Relaxed structures: Pm-3m KMgF3(100) on I-42m Cu2WS4(001)

2 cells of KMgF3(100) on 1 of Cu2WS4(001), with [01-1] along [100]; the film is strained by −3.4% and −3.4% in the plane and +2.3% along its normal. The learned potential PET-MAD placed the film on the substrate, for up to three pairs of terminations. DFT then relaxed up to 6 Å on each side of the interface, with the rest of the substrate held and the rest of the film rigid, and the same atoms of each slab alone.

The interface (8 Cu, 30 F, 10 K, 10 Mg, 16 S and 4 W atoms), relaxed in r2SCAN+rVV10:
78
Lattice="5.3975 0 0 0 5.3975 0 0 0 53.76" pbc="T T F"
S 1.407 1.408 7.452
S 3.988 3.987 7.452
W 2.698 2.698 8.74
Cu 2.697 0 8.752
Cu 0 2.694 8.755
S 3.982 1.41 10.038
S 1.409 3.984 10.038
S 1.288 1.288 12.57
S 4.109 4.109 12.57
W 0 0 13.859
Cu 2.699 0 13.859
Cu 0 2.699 13.859
S 4.109 1.288 15.148
S 1.288 4.109 15.148
S 1.411 1.411 17.622
S 3.987 3.987 17.622
Cu 2.699 0 18.911
Cu 0 2.699 18.911
W 2.699 2.699 18.911
S 3.987 1.411 20.2
S 1.411 3.987 20.2
S 1.276 1.287 22.678
S 4.108 4.118 22.678
Cu 2.691 0.003 23.964
W 5.39 0.004 23.98
Cu 5.39 2.703 23.964
S 4.086 1.307 25.24
S 1.296 4.098 25.241
F 2.679 0.013 28.026
F 2.677 2.712 28.019
F 5.375 2.714 28.025
F 5.378 0.016 28.104
Mg 4.027 1.364 28.156
Mg 1.329 4.062 28.156
K 1.326 1.362 30.077
F 4.015 1.376 30.131
F 1.34 4.051 30.131
K 4.029 4.065 30.076
F 2.686 0.007 32.143
F 5.384 0.023 32.137
F 5.368 2.722 32.144
Mg 4.026 1.365 32.154
F 2.669 2.705 32.152
Mg 1.329 4.062 32.154
K 1.328 1.364 34.175
F 4.027 1.364 34.175
F 1.328 4.063 34.175
K 4.027 4.063 34.175
F 2.677 0.015 36.196
F 5.376 0.015 36.196
Mg 4.027 1.364 36.196
F 2.677 2.714 36.196
F 5.376 2.714 36.196
Mg 1.328 4.063 36.196
K 1.328 1.364 38.218
F 4.027 1.364 38.218
F 1.328 4.063 38.218
K 4.027 4.063 38.218
F 2.677 0.015 40.239
F 5.376 0.015 40.239
Mg 4.027 1.364 40.239
F 2.677 2.714 40.239
F 5.376 2.714 40.239
Mg 1.328 4.063 40.239
K 1.324 1.361 42.263
F 4.025 1.365 42.265
F 1.326 4.064 42.265
K 4.022 4.06 42.263
F 2.676 0.015 44.287
F 5.375 0.015 44.29
Mg 4.026 1.365 44.298
F 2.676 2.714 44.29
F 5.375 2.714 44.287
Mg 1.327 4.064 44.298
K 1.329 1.367 46.284
F 4.026 1.366 46.321
F 1.327 4.065 46.321
K 4.027 4.065 46.284

The strained slab of Pm-3m KMgF3(100) alone (30 F, 10 K and 10 Mg atoms), relaxed in r2SCAN+rVV10:
50
Lattice="5.3975 0 0 0 5.3975 0 0 0 32" pbc="T T F"
F 2.675 0.019 6.86
F 5.375 0.02 6.859
F 2.673 2.716 6.862
F 5.373 2.718 6.865
Mg 4.024 1.368 6.982
Mg 1.326 4.068 6.981
K 1.326 1.371 8.898
K 4.025 4.066 8.9
F 4.024 1.367 8.956
F 1.326 4.069 8.956
F 2.683 0.011 10.97
F 5.382 0.027 10.97
Mg 4.025 1.368 10.978
F 2.668 2.71 10.969
F 5.367 2.726 10.968
Mg 1.327 4.067 10.977
K 1.327 1.368 13
F 4.025 1.368 13
F 1.327 4.066 13
K 4.025 4.066 13
F 2.676 0.018 15.021
F 5.375 0.018 15.021
Mg 4.025 1.368 15.021
F 2.676 2.717 15.021
F 5.375 2.717 15.021
Mg 1.327 4.066 15.021
K 1.327 1.368 17.042
F 4.025 1.368 17.042
F 1.327 4.066 17.042
K 4.025 4.066 17.042
F 2.676 0.018 19.064
F 5.375 0.018 19.064
Mg 4.025 1.368 19.064
F 2.676 2.717 19.064
F 5.375 2.717 19.064
Mg 1.327 4.066 19.064
K 1.323 1.364 21.088
F 4.024 1.368 21.09
F 1.325 4.067 21.09
K 4.021 4.063 21.088
F 2.675 0.019 23.112
F 5.373 0.018 23.115
Mg 4.025 1.368 23.122
F 2.675 2.717 23.115
F 5.374 2.717 23.112
Mg 1.326 4.067 23.122
K 1.327 1.37 25.109
F 4.025 1.37 25.146
F 1.326 4.068 25.146
K 4.026 4.069 25.109

The interface (8 Cu, 30 F, 10 K, 10 Mg, 16 S and 4 W atoms), relaxed in r2SCAN+rVV10:
78
Lattice="5.3975 0 0 0 5.3975 0 0 0 53.76" pbc="T T F"
S 1.407 1.408 7.341
S 3.988 3.987 7.341
Cu 2.697 0 8.64
Cu 0 2.694 8.643
W 2.698 2.698 8.628
S 3.982 1.41 9.926
S 1.409 3.984 9.926
S 1.288 1.288 12.459
S 4.109 4.109 12.459
W 0 0 13.747
Cu 2.699 0 13.747
Cu 0 2.699 13.747
S 4.109 1.288 15.036
S 1.288 4.109 15.036
S 1.411 1.411 17.511
S 3.987 3.987 17.511
Cu 2.699 0 18.799
Cu 0 2.699 18.799
W 2.699 2.699 18.799
S 3.987 1.411 20.088
S 1.411 3.987 20.088
S 1.297 1.294 22.629
S 4.119 4.115 22.629
W 0.009 0.006 23.922
Cu 2.708 0.006 23.921
Cu 0.009 2.704 23.921
S 4.119 1.293 25.212
S 1.298 4.115 25.211
F 2.748 0.017 28.087
F 0.048 2.713 28.091
K 2.747 2.717 28.146
K 0.048 0.018 28.151
Mg 2.747 0.017 30.108
F 1.398 1.367 30.124
F 4.096 1.367 30.125
Mg 0.048 2.716 30.11
F 1.398 4.065 30.123
F 4.096 4.065 30.123
F 2.747 0.017 32.144
F 0.049 2.716 32.144
K 0.049 0.018 32.156
K 2.747 2.716 32.156
Mg 2.747 0.018 34.175
F 1.398 1.367 34.175
F 4.097 1.367 34.175
Mg 0.048 2.716 34.175
F 1.398 4.066 34.175
F 4.097 4.066 34.175
K 0.048 0.018 36.196
F 2.747 0.018 36.196
F 0.048 2.716 36.196
K 2.747 2.716 36.196
Mg 2.747 0.018 38.217
F 1.398 1.367 38.217
F 4.097 1.367 38.217
Mg 0.048 2.716 38.217
F 1.398 4.066 38.217
F 4.097 4.066 38.217
K 0.048 0.018 40.238
F 2.747 0.018 40.238
F 0.048 2.716 40.238
K 2.747 2.716 40.238
Mg 2.75 0.018 42.259
F 1.397 1.365 42.27
F 4.096 1.369 42.268
Mg 0.051 2.717 42.259
F 1.398 4.067 42.268
F 4.096 4.063 42.27
K 0.048 0.018 44.33
F 2.748 0.019 44.279
F 0.049 2.718 44.279
K 2.747 2.717 44.33
Mg 2.747 0.018 46.249
Mg 0.048 2.717 46.249
F 1.395 1.365 46.375
F 4.093 1.369 46.372
F 1.395 4.067 46.372
F 4.094 4.064 46.375

The strained slab of Pm-3m KMgF3(100) alone (30 F, 10 K and 10 Mg atoms), relaxed in r2SCAN+rVV10:
50
Lattice="5.3975 0 0 0 5.3975 0 0 0 32" pbc="T T F"
K 0.057 0.017 6.904
F 2.755 0.016 6.861
F 0.057 2.715 6.861
K 2.756 2.714 6.904
Mg 2.755 0.016 8.873
F 1.408 1.368 8.891
F 4.107 1.363 8.89
Mg 0.056 2.715 8.873
F 1.404 4.066 8.891
F 4.102 4.062 8.891
K 0.057 0.016 10.919
F 2.755 0.016 10.912
F 0.056 2.715 10.912
K 2.754 2.716 10.918
Mg 2.756 0.016 12.941
F 1.406 1.365 12.941
F 4.105 1.365 12.941
Mg 0.057 2.715 12.941
F 1.406 4.064 12.941
F 4.105 4.064 12.941
K 0.057 0.016 14.962
F 2.756 0.016 14.962
F 0.057 2.715 14.962
K 2.756 2.715 14.962
Mg 2.756 0.016 16.983
F 1.406 1.365 16.983
F 4.105 1.365 16.983
Mg 0.057 2.715 16.983
F 1.406 4.064 16.983
F 4.105 4.064 16.983
K 0.057 0.016 19.005
F 2.756 0.016 19.005
F 0.057 2.715 19.005
K 2.756 2.715 19.005
Mg 2.758 0.017 21.025
F 1.405 1.363 21.036
F 4.105 1.367 21.034
Mg 0.06 2.715 21.025
F 1.406 4.066 21.034
F 4.104 4.062 21.036
F 2.756 0.017 23.045
F 0.057 2.716 23.045
K 0.057 0.017 23.096
K 2.756 2.715 23.096
Mg 2.755 0.017 25.015
Mg 0.056 2.715 25.015
F 1.403 1.364 25.142
F 4.102 1.367 25.138
F 1.403 4.066 25.138
F 4.102 4.062 25.142
